Relaxed crystal structures

ScSiTe3 (R-3), relaxed in r2SCAN+rVV10:
{"group": "R-3", "cell": {"a": 7.025, "c": 21.437}, "sites": [["Sc", "6c", 0, 0, 0.3336], ["Si", "6c", 0, 0, 0.0534], ["Te", "18f", -0.0005, 0.3431, 0.0865]]}

ZrSiTe4 (Cmc21), relaxed in r2SCAN+rVV10:
{"group": "Cmc2_1", "cell": {"a": 3.977, "b": 16.095, "c": 10.984}, "sites": [["Zr", "4a", 0, 0.3454, 0.25], ["Si", "4a", 0, 0.2308, 0.4419], ["Te", "4a", 0, 0.8986, 0.4362], ["Te", "4a", 0, 0.9807, 0.2176], ["Te", "4a", 0, 0.7194, 0.1682], ["Te", "4a", 0, 0.3742, 0.9718]]}

TeO2 (P41212), relaxed in r2SCAN+rVV10:
{"group": "P4_12_12", "cell": {"a": 4.788, "c": 7.629}, "sites": [["Te", "4a", 0.0238, 0.0238, 0], ["O", "8b", 0.137, 0.259, 0.1859]]}

Sc2Te3 (R-3c), relaxed in r2SCAN+rVV10:
{"group": "R-3c", "cell": {"a": 7.231, "c": 19.918}, "sites": [["Sc", "12c", 0, 0, 0.3396], ["Te", "18e", 0.3214, 0, 0.25]]}

Sc2Te3 (P-31m), relaxed in r2SCAN+rVV10:
{"group": "P-31m", "cell": {"a": 7.155, "c": 13.504}, "sites": [["Sc", "2c", "1/3", "2/3", 0], ["Sc", "4h", "1/3", "2/3", 0.2675], ["Sc", "2e", 0, 0, 0.2617], ["Te", "6k", 0.3357, 0, 0.1253], ["Te", "6k", 0.6707, 0, 0.3778]]}

Sb2Te2S (R-3m), relaxed in r2SCAN+rVV10:
{"group": "R-3m", "cell": {"a": 4.156, "c": 30.056}, "sites": [["Sb", "6c", 0, 0, 0.3887], ["Te", "6c", 0, 0, 0.22], ["S", "3a", 0, 0, 0]]}

TeO2 (P212121), relaxed in r2SCAN+rVV10:
{"group": "P2_12_12_1", "cell": {"a": 4.677, "b": 4.885, "c": 7.635}, "sites": [["Te", "4a", 0.2732, 0.025, 0.1233], ["O", "4a", 0.3991, 0.2427, 0.3127], ["O", "4a", 0.5274, 0.1255, 0.9419]]}
